Relaxed structures from a DFT study of SF6 adsorbed on hydroxylated monoclinic ZrO2(-111), with 4.5 bridging OH per nm²

They can include metastable forms and reference structures, such as a clean host or a free molecule. Learned potentials proposed many of the starting structures, and made any amorphous part.

A slab (F6H12O78SZr36), relaxed in r2SCAN+rVV10 with the first 45 atoms held:
133
Lattice="11.9703 0 0 -4.9808 11.1149 0 0 0 31" pbc="T T F"
H 0.136 2.003 5.001
H 6.455 5.707 5.001
H 0.808 9.414 5
H 7.439 2.711 5.131
H 1.79 6.416 5.131
H -3.862 10.115 5.135
O -0.314 2.757 5.399
O 6.005 6.461 5.4
O 0.357 10.167 5.4
O 7.946 3.331 5.665
O 2.297 7.037 5.664
O -3.355 10.739 5.665
O 10.665 0.424 6.316
O 5.014 4.129 6.315
O -0.636 7.834 6.316
O 4.149 0.677 6.63
O 8.146 0.699 6.563
Zr 9.684 2.355 6.648
O -1.501 4.382 6.631
O 2.496 4.404 6.561
Zr 4.033 6.059 6.648
O -3.155 8.109 6.562
O 4.819 8.087 6.63
Zr -1.617 9.764 6.647
Zr 3.741 2.632 7.046
Zr -1.91 6.337 7.046
Zr 4.411 10.042 7.046
Zr 6.226 0.108 7.101
Zr 0.575 3.813 7.1
Zr 6.894 7.518 7.101
O 1.75 2.014 7.175
O 8.07 5.719 7.178
O 2.42 9.424 7.178
Zr 0.501 0.4 7.405
Zr 6.821 4.106 7.405
Zr 1.17 7.811 7.405
O 5.89 2.14 7.743
O 0.24 5.845 7.743
O 6.559 9.55 7.743
O -0.659 2.231 8.026
O 5.661 5.936 8.027
O 0.011 9.641 8.027
O 8.57 3.07 8.241
O 2.919 6.775 8.241
O -2.731 10.48 8.24
O 3.798 3.014 8.988
O -1.854 6.718 8.989
O 4.467 10.422 8.989
O 6.686 0.195 9.318
O 1.034 3.901 9.317
O 7.356 7.606 9.319
O 0.241 0.314 9.546
O 6.562 4.02 9.546
O 0.911 7.725 9.546
Zr 5.562 2.03 9.844
Zr -0.09 5.737 9.846
Zr 6.232 9.44 9.845
O 4.246 0.464 10.008
O -1.405 4.168 10.013
O 4.916 7.873 10.011
Zr -0.283 2.34 10.169
Zr 6.037 6.045 10.171
Zr 0.387 9.75 10.17
Zr 8.619 3.555 10.263
Zr 2.969 7.261 10.262
Zr -2.681 10.967 10.261
O 9.742 1.724 10.418
O 4.093 5.431 10.421
O -1.558 9.137 10.42
Zr 8.425 0.158 10.586
Zr 2.774 3.864 10.583
Zr -2.873 7.568 10.59
O 1.776 1.877 10.881
O 8.097 5.58 10.887
O 2.447 9.284 10.885
O 7.302 1.993 11.112
O 1.652 5.7 11.11
O -3.997 9.404 11.114
O 4.54 2.88 11.44
O -1.111 6.587 11.444
O 5.21 10.29 11.442
O -0.227 2.83 12.195
O 6.093 6.542 12.198
O 0.449 10.253 12.193
O 8.995 3.656 12.395
O 3.346 7.365 12.396
O -2.306 11.079 12.392
O 8.097 0.047 12.692
O 2.447 3.753 12.687
O -3.206 7.457 12.697
Zr 1.527 1.782 13.021
Zr 7.848 5.484 13.025
Zr 2.197 9.189 13.024
O 0.27 0.178 13.257
Zr 7.767 2.084 13.329
O 6.589 3.882 13.256
Zr 2.114 5.789 13.324
O 0.937 7.588 13.253
Zr -3.534 9.498 13.324
Zr 4.602 3.261 13.378
Zr -1.05 6.968 13.387
Zr 5.271 10.669 13.38
O 9.84 1.513 13.799
Zr -1.348 3.54 13.785
O 0.195 5.188 13.85
O 4.188 5.22 13.799
Zr 4.97 7.243 13.789
O -1.461 8.939 13.77
Zr -0.68 10.955 13.78
O 5.845 1.493 13.87
O 6.515 8.902 13.873
O 3.325 1.765 14.117
O -2.324 5.46 14.111
O 3.994 9.171 14.118
O 0.395 2.564 14.765
O 6.713 6.266 14.766
O 1.056 9.969 14.768
O 8.65 3.139 15.033
O 2.989 6.841 15.032
O -2.647 10.549 15.031
H 0.907 3.196 15.28
H 7.223 6.901 15.28
H 1.566 10.603 15.283
H 1.881 0.188 15.427
H 8.197 3.892 15.429
H 2.533 7.594 15.425
F -0.518 7.152 16.006
F -2.685 7.633 16.316
F -1.116 8.923 17.218
F -1.786 5.863 17.309
S -1.455 7.4 17.276
F -0.219 7.152 18.211
F -2.376 7.633 18.524

A slab (F6H12O78SZr36), relaxed in r2SCAN+rVV10 with the first 45 atoms held:
133
Lattice="11.9703 0 0 -4.9808 11.1149 0 0 0 31" pbc="T T F"
H 0.136 2.003 5.001
H 6.455 5.707 5.001
H 0.808 9.414 5
H 7.439 2.711 5.131
H 1.79 6.416 5.131
H -3.862 10.115 5.135
O -0.314 2.757 5.399
O 6.005 6.461 5.4
O 0.357 10.167 5.4
O 7.946 3.331 5.665
O 2.297 7.037 5.664
O -3.355 10.739 5.665
O 10.665 0.424 6.316
O 5.014 4.129 6.315
O -0.636 7.834 6.316
O 4.149 0.677 6.63
O 8.146 0.699 6.563
Zr 9.684 2.355 6.648
O -1.501 4.382 6.631
O 2.496 4.404 6.561
Zr 4.033 6.059 6.648
O -3.155 8.109 6.562
O 4.819 8.087 6.63
Zr -1.617 9.764 6.647
Zr 3.741 2.632 7.046
Zr -1.91 6.337 7.046
Zr 4.411 10.042 7.046
Zr 6.226 0.108 7.101
Zr 0.575 3.813 7.1
Zr 6.894 7.518 7.101
O 1.75 2.014 7.175
O 8.07 5.719 7.178
O 2.42 9.424 7.178
Zr 0.501 0.4 7.405
Zr 6.821 4.106 7.405
Zr 1.17 7.811 7.405
O 5.89 2.14 7.743
O 0.24 5.845 7.743
O 6.559 9.55 7.743
O -0.659 2.231 8.026
O 5.661 5.936 8.027
O 0.011 9.641 8.027
O 8.57 3.07 8.241
O 2.919 6.775 8.241
O -2.731 10.48 8.24
O 3.797 3.012 8.989
O -1.852 6.719 8.987
O 4.466 10.424 8.989
O 6.687 0.196 9.32
O 1.036 3.9 9.317
O 7.354 7.607 9.317
O 0.242 0.316 9.546
O 6.561 4.019 9.546
O 0.911 7.725 9.546
Zr 5.562 2.03 9.844
Zr -0.088 5.735 9.844
Zr 6.229 9.442 9.847
O 4.247 0.464 10.011
O -1.404 4.169 10.008
O 4.915 7.873 10.012
Zr -0.283 2.34 10.17
Zr 6.037 6.045 10.169
Zr 0.387 9.751 10.171
Zr 8.62 3.558 10.261
Zr 2.968 7.261 10.262
Zr -2.681 10.967 10.261
O 9.742 1.727 10.421
O 4.091 5.429 10.419
O -1.558 9.136 10.421
Zr 8.428 0.158 10.59
Zr 2.774 3.863 10.586
Zr -2.876 7.569 10.583
O 1.777 1.874 10.885
O 8.096 5.582 10.881
O 2.446 9.285 10.887
O 7.303 1.995 11.114
O 1.651 5.698 11.112
O -3.998 9.405 11.11
O 4.54 2.88 11.442
O -1.111 6.585 11.44
O 5.209 10.292 11.445
O -0.22 2.843 12.193
O 6.093 6.536 12.195
O 0.443 10.247 12.198
O 8.995 3.67 12.392
O 3.345 7.362 12.395
O -2.304 11.071 12.395
O 8.094 0.048 12.697
O 2.446 3.753 12.692
O -3.203 7.459 12.687
Zr 1.527 1.78 13.024
Zr 7.847 5.487 13.021
Zr 2.198 9.189 13.025
O 0.268 0.178 13.252
Zr 7.766 2.088 13.324
O 6.59 3.883 13.257
Zr 2.117 5.789 13.329
O 0.939 7.587 13.255
Zr -3.537 9.494 13.323
Zr 4.602 3.259 13.38
Zr -1.049 6.967 13.378
Zr 5.27 10.674 13.388
O 9.84 1.53 13.77
Zr -1.349 3.546 13.78
O 4.189 5.218 13.799
Zr 4.971 7.245 13.785
O -1.462 8.925 13.799
O 6.515 8.893 13.85
Zr -0.681 10.949 13.788
O 5.845 1.493 13.873
O 0.195 5.198 13.87
O 3.324 1.761 14.118
O -2.325 5.471 14.117
O 3.996 9.166 14.112
O 0.386 2.559 14.768
O 6.715 6.269 14.765
O 1.062 9.97 14.766
O 8.654 3.14 15.031
O 3.001 6.845 15.033
O -2.661 10.547 15.032
H 0.897 3.192 15.284
H 7.226 6.9 15.282
H 1.572 10.603 15.283
H 1.863 0.185 15.425
H 8.201 3.894 15.426
H 2.548 7.599 15.428
F 5.824 10.867 16.003
F 8.638 0.221 16.334
F 10.208 1.523 17.216
F 4.578 9.574 17.322
S 4.899 11.113 17.282
F 6.147 10.875 18.204
F 8.971 0.229 18.539

A slab (F6H12O78SZr36), relaxed in r2SCAN+rVV10 with the first 45 atoms held:
133
Lattice="11.9703 0 0 -4.9808 11.1149 0 0 0 31" pbc="T T F"
H 0.136 2.003 5.001
H 6.455 5.707 5.001
H 0.808 9.414 5
H 7.439 2.711 5.131
H 1.79 6.416 5.131
H -3.862 10.115 5.135
O -0.314 2.757 5.399
O 6.005 6.461 5.4
O 0.357 10.167 5.4
O 7.946 3.331 5.665
O 2.297 7.037 5.664
O -3.355 10.739 5.665
O 10.665 0.424 6.316
O 5.014 4.129 6.315
O -0.636 7.834 6.316
O 4.149 0.677 6.63
O 8.146 0.699 6.563
Zr 9.684 2.355 6.648
O -1.501 4.382 6.631
O 2.496 4.404 6.561
Zr 4.033 6.059 6.648
O -3.155 8.109 6.562
O 4.819 8.087 6.63
Zr -1.617 9.764 6.647
Zr 3.741 2.632 7.046
Zr -1.91 6.337 7.046
Zr 4.411 10.042 7.046
Zr 6.226 0.108 7.101
Zr 0.575 3.813 7.1
Zr 6.894 7.518 7.101
O 1.75 2.014 7.175
O 8.07 5.719 7.178
O 2.42 9.424 7.178
Zr 0.501 0.4 7.405
Zr 6.821 4.106 7.405
Zr 1.17 7.811 7.405
O 5.89 2.14 7.743
O 0.24 5.845 7.743
O 6.559 9.55 7.743
O -0.659 2.231 8.026
O 5.661 5.936 8.027
O 0.011 9.641 8.027
O 8.57 3.07 8.241
O 2.919 6.775 8.241
O -2.731 10.48 8.24
O 3.797 3.012 8.989
O -1.853 6.719 8.987
O 4.466 10.424 8.989
O 6.687 0.196 9.32
O 1.036 3.9 9.317
O 7.354 7.607 9.317
O 0.242 0.316 9.545
O 6.561 4.019 9.546
O 0.911 7.725 9.546
Zr 5.562 2.03 9.844
Zr -0.088 5.735 9.844
Zr 6.229 9.442 9.847
O 4.247 0.463 10.011
O -1.404 4.169 10.008
O 4.915 7.873 10.012
Zr -0.283 2.34 10.17
Zr 6.036 6.045 10.169
Zr 0.387 9.751 10.171
Zr 8.62 3.558 10.261
Zr 2.968 7.261 10.262
Zr -2.681 10.967 10.261
O 9.742 1.727 10.421
O 4.091 5.429 10.419
O -1.558 9.136 10.421
Zr 8.428 0.159 10.59
Zr 2.774 3.863 10.586
Zr -2.876 7.57 10.583
O 1.777 1.874 10.885
O 8.096 5.582 10.881
O 2.446 9.285 10.887
O 7.303 1.995 11.114
O 1.651 5.698 11.112
O -3.998 9.405 11.11
O 4.54 2.88 11.442
O -1.111 6.585 11.44
O 5.209 10.292 11.445
O -0.22 2.843 12.193
O 6.093 6.536 12.195
O 0.443 10.247 12.198
O 8.994 3.67 12.392
O 3.345 7.361 12.395
O -2.304 11.071 12.396
O 8.094 0.048 12.697
O 2.446 3.753 12.692
O -3.204 7.459 12.687
Zr 1.527 1.78 13.024
Zr 7.847 5.487 13.021
Zr 2.198 9.189 13.025
O 0.268 0.178 13.253
Zr 7.766 2.088 13.324
O 6.59 3.883 13.257
Zr 2.117 5.789 13.328
O 0.939 7.587 13.255
Zr -3.537 9.494 13.324
Zr 4.602 3.259 13.38
Zr -1.049 6.967 13.378
Zr 5.27 10.674 13.388
O 9.84 1.53 13.77
Zr -1.35 3.546 13.78
O 4.189 5.218 13.799
Zr 4.971 7.245 13.785
O -1.463 8.925 13.799
Zr -0.681 10.949 13.788
O 5.845 1.493 13.873
O 0.195 5.198 13.87
O 6.515 8.893 13.85
O 3.324 1.761 14.118
O -2.325 5.471 14.117
O 3.996 9.166 14.111
O 0.386 2.559 14.768
O 6.714 6.269 14.765
O 1.062 9.97 14.766
O 8.655 3.141 15.031
O 3 6.845 15.033
O -2.661 10.547 15.032
H 0.897 3.193 15.284
H 7.226 6.901 15.282
H 1.572 10.603 15.282
H 1.864 0.185 15.425
H 8.202 3.895 15.426
H 2.547 7.598 15.428
F 5.806 10.861 16.009
F 8.619 0.222 16.323
F 10.186 1.506 17.235
F 4.541 9.559 17.301
S 4.869 11.097 17.281
F 6.106 10.843 18.213
F 8.929 0.203 18.531

A slab (F6H12O78SZr36), relaxed in r2SCAN+rVV10 with the first 45 atoms held:
133
Lattice="11.9703 0 0 -4.9808 11.1149 0 0 0 31" pbc="T T F"
H 0.136 2.003 5.001
H 6.455 5.707 5.001
H 0.808 9.414 5
H 7.439 2.711 5.131
H 1.79 6.416 5.131
H -3.862 10.115 5.135
O -0.314 2.757 5.399
O 6.005 6.461 5.4
O 0.357 10.167 5.4
O 7.946 3.331 5.665
O 2.297 7.037 5.664
O -3.355 10.739 5.665
O 10.665 0.424 6.316
O 5.014 4.129 6.315
O -0.636 7.834 6.316
O 4.149 0.677 6.63
O 8.146 0.699 6.563
Zr 9.684 2.355 6.648
O -1.501 4.382 6.631
O 2.496 4.404 6.561
Zr 4.033 6.059 6.648
O -3.155 8.109 6.562
O 4.819 8.087 6.63
Zr -1.617 9.764 6.647
Zr 3.741 2.632 7.046
Zr -1.91 6.337 7.046
Zr 4.411 10.042 7.046
Zr 6.226 0.108 7.101
Zr 0.575 3.813 7.1
Zr 6.894 7.518 7.101
O 1.75 2.014 7.175
O 8.07 5.719 7.178
O 2.42 9.424 7.178
Zr 0.501 0.4 7.405
Zr 6.821 4.106 7.405
Zr 1.17 7.811 7.405
O 5.89 2.14 7.743
O 0.24 5.845 7.743
O 6.559 9.55 7.743
O -0.659 2.231 8.026
O 5.661 5.936 8.027
O 0.011 9.641 8.027
O 8.57 3.07 8.241
O 2.919 6.775 8.241
O -2.731 10.48 8.24
O 3.797 3.012 8.989
O -1.852 6.719 8.987
O 4.466 10.424 8.989
O 6.687 0.196 9.32
O 1.036 3.9 9.317
O 7.354 7.607 9.317
O 0.242 0.316 9.546
O 6.561 4.019 9.546
O 0.911 7.725 9.546
Zr 5.562 2.03 9.844
Zr -0.088 5.735 9.844
Zr 6.229 9.442 9.847
O 4.247 0.464 10.011
O -1.404 4.169 10.008
O 4.915 7.874 10.012
Zr -0.283 2.34 10.17
Zr 6.036 6.045 10.169
Zr 0.387 9.751 10.171
Zr 8.62 3.558 10.261
Zr 2.968 7.261 10.262
Zr -2.681 10.967 10.261
O 9.742 1.727 10.421
O 4.091 5.43 10.419
O -1.558 9.136 10.421
Zr 8.428 0.159 10.589
Zr 2.774 3.863 10.586
Zr -2.876 7.57 10.583
O 1.777 1.874 10.885
O 8.096 5.582 10.881
O 2.446 9.285 10.887
O 7.303 1.995 11.114
O 1.651 5.698 11.112
O -3.998 9.406 11.11
O 4.54 2.88 11.442
O -1.111 6.585 11.44
O 5.209 10.292 11.445
O -0.22 2.844 12.193
O 6.093 6.536 12.195
O 0.443 10.247 12.198
O 8.994 3.67 12.392
O 3.345 7.362 12.395
O -2.304 11.071 12.396
O 8.094 0.048 12.697
O 2.446 3.753 12.692
O -3.204 7.459 12.687
Zr 1.527 1.78 13.024
Zr 7.847 5.488 13.021
Zr 2.198 9.189 13.025
O 0.268 0.179 13.252
Zr 7.766 2.089 13.324
O 6.589 3.884 13.256
Zr 2.117 5.79 13.328
O 0.939 7.588 13.255
Zr -3.537 9.495 13.324
Zr 4.601 3.26 13.38
Zr -1.049 6.967 13.378
Zr 5.27 10.674 13.388
O 9.839 1.53 13.77
Zr -1.35 3.546 13.78
O 4.189 5.219 13.799
Zr 4.971 7.246 13.785
O -1.463 8.926 13.799
Zr -0.681 10.949 13.788
O 5.845 1.493 13.873
O 0.195 5.199 13.87
O 6.515 8.894 13.851
O 3.324 1.762 14.118
O -2.325 5.472 14.117
O 3.996 9.167 14.112
O 0.386 2.559 14.768
O 6.714 6.269 14.765
O 1.062 9.971 14.766
O 8.654 3.142 15.03
O 3.001 6.846 15.033
O -2.661 10.548 15.032
H 0.896 3.192 15.284
H 7.226 6.901 15.282
H 1.572 10.603 15.284
H 1.864 0.186 15.425
H 8.201 3.896 15.425
H 2.548 7.599 15.428
F 5.807 10.871 16.004
F 8.622 0.233 16.333
F 10.195 1.534 17.209
S 9.863 0.011 17.282
F 4.557 9.588 17.329
F 6.129 10.888 18.205
F 8.955 0.25 18.538
